Relaxed surfaces of SiFe3 (Fm-3m)

Miller indices refer to the conventional cell with roughly a = 5.6 Å. A slab's termination, or an adsorbate's site, needn't be the most stable one. Unless it was free, the lattice is the bulk crystal's, which may come from another functional.

A (110) slab (15 Fe and 5 Si atoms, net moment 36.2 μB), relaxed in r2SCAN:
20
Lattice="3.975 0 0 0 5.6214 0 0 0 22.0899" pbc="T T F"
Fe 1.987 1.383 6.968
Fe 1.987 4.239 6.968
Si 0 0 7.075
Fe 0 2.811 7.143
Fe 1.987 0 9.044
Si 1.987 2.811 9.04
Fe 0 1.409 9.055
Fe 0 4.212 9.055
Si 0 0 11.045
Fe 1.987 1.408 11.045
Fe 0 2.811 11.045
Fe 1.987 4.213 11.045
Fe 1.987 0 13.046
Fe 0 1.409 13.035
Fe 0 4.212 13.035
Si 1.987 2.811 13.05
Fe 0 2.811 14.947
Si 0 0 15.015
Fe 1.987 1.383 15.122
Fe 1.987 4.239 15.122

A (110) slab with O added as an adsorbate (30 Fe, 1 O and 10 Si atoms, net moment 71.7 μB), relaxed in r2SCAN with the first 24 atoms held:
41
Lattice="3.975 5.6214 0 -3.975 5.6214 0 0 0 22.0899" pbc="T T F"
Fe -1.987 4.239 5.718
Fe 1.987 4.239 5.718
Fe -1.987 7.004 5.718
Fe 1.987 7.004 5.718
Si 0 0 5.825
Si 0 5.621 5.825
Fe 0 2.811 5.893
Fe 0 8.432 5.893
Fe 0 1.409 7.805
Si -1.987 2.811 7.79
Si 1.987 2.811 7.79
Fe 0 4.212 7.805
Fe -1.987 5.621 7.794
Fe 1.987 5.621 7.794
Fe 0 7.031 7.805
Fe 0 9.833 7.805
Si 0 0 9.795
Fe 0 2.811 9.795
Fe -1.987 4.213 9.795
Fe 1.987 4.213 9.795
Si 0 5.621 9.795
Fe -1.987 7.029 9.795
Fe 1.987 7.029 9.795
Fe 0 8.432 9.795
Si -1.987 2.811 11.745
Fe 0.009 1.433 11.813
Si 1.987 2.811 11.754
Fe 0.009 4.189 11.813
Fe -1.987 5.606 11.776
Fe 1.987 5.637 11.776
Fe -0.009 7.054 11.813
Fe -0.009 9.81 11.813
Si 0 0 13.752
Fe 0.099 2.811 13.803
Fe -1.987 4.165 13.785
Si 0 5.621 13.752
Fe 1.987 7.078 13.785
Fe -0.099 8.432 13.803
Fe 1.987 4.406 13.888
Fe -1.987 6.836 13.888
O 1.987 2.81 14.874

A (110) slab with O added as an adsorbate (30 Fe, 1 O and 10 Si atoms, net moment 72.3 μB), relaxed in r2SCAN with the first 24 atoms held:
41
Lattice="3.975 5.6214 0 -3.975 5.6214 0 0 0 22.0899" pbc="T T F"
Fe -1.987 4.239 5.718
Fe 1.987 4.239 5.718
Fe -1.987 7.004 5.718
Fe 1.987 7.004 5.718
Si 0 0 5.825
Si 0 5.621 5.825
Fe 0 2.811 5.893
Fe 0 8.432 5.893
Fe 0 1.409 7.805
Si -1.987 2.811 7.79
Si 1.987 2.811 7.79
Fe 0 4.212 7.805
Fe -1.987 5.621 7.794
Fe 1.987 5.621 7.794
Fe 0 7.031 7.805
Fe 0 9.833 7.805
Si 0 0 9.795
Fe 0 2.811 9.795
Fe -1.987 4.213 9.795
Fe 1.987 4.213 9.795
Si 0 5.621 9.795
Fe -1.987 7.029 9.795
Fe 1.987 7.029 9.795
Fe 0 8.432 9.795
Fe -0.018 1.433 11.801
Si 1.976 2.811 11.771
Fe -0.018 4.189 11.801
Fe -2.001 5.642 11.801
Fe 1.974 5.601 11.801
Fe 0.002 7.039 11.773
Si 1.985 8.432 11.825
Fe 0.002 9.825 11.773
Si -0.05 5.642 13.709
Si 3.925 5.601 13.709
Fe 0.026 8.432 13.676
Fe -0.166 2.811 13.786
Fe 1.934 4.233 13.926
Fe -2.036 4.294 13.858
Fe 1.939 6.949 13.858
Fe -2.041 7.01 13.926
O 1.353 2.811 14.99

A (110) slab (30 Fe and 10 Si atoms, net moment 72.7 μB), relaxed in r2SCAN with the first 24 atoms held:
40
Lattice="3.975 5.6214 0 -3.975 5.6214 0 0 0 22.0899" pbc="T T F"
Fe -1.987 4.239 5.718
Fe 1.987 4.239 5.718
Fe -1.987 7.004 5.718
Fe 1.987 7.004 5.718
Si 0 0 5.825
Si 0 5.621 5.825
Fe 0 2.811 5.893
Fe 0 8.432 5.893
Fe 0 1.409 7.805
Si -1.987 2.811 7.79
Si 1.987 2.811 7.79
Fe 0 4.212 7.805
Fe -1.987 5.621 7.794
Fe 1.987 5.621 7.794
Fe 0 7.031 7.805
Fe 0 9.833 7.805
Si 0 0 9.795
Fe 0 2.811 9.795
Fe -1.987 4.213 9.795
Fe 1.987 4.213 9.795
Si 0 5.621 9.795
Fe -1.987 7.029 9.795
Fe 1.987 7.029 9.795
Fe 0 8.432 9.795
Fe -0.001 1.409 11.787
Si -1.987 2.811 11.8
Si 1.987 2.811 11.801
Fe -0.001 4.212 11.787
Fe -1.987 5.623 11.797
Fe 1.987 5.62 11.797
Fe 0.001 7.031 11.787
Fe 0.001 9.833 11.787
Fe 0 2.811 13.7
Fe 0 8.432 13.7
Si 0 0 13.767
Si 0 5.621 13.767
Fe -1.987 4.237 13.87
Fe 1.987 4.238 13.874
Fe -1.987 7.004 13.874
Fe 1.987 7.006 13.871
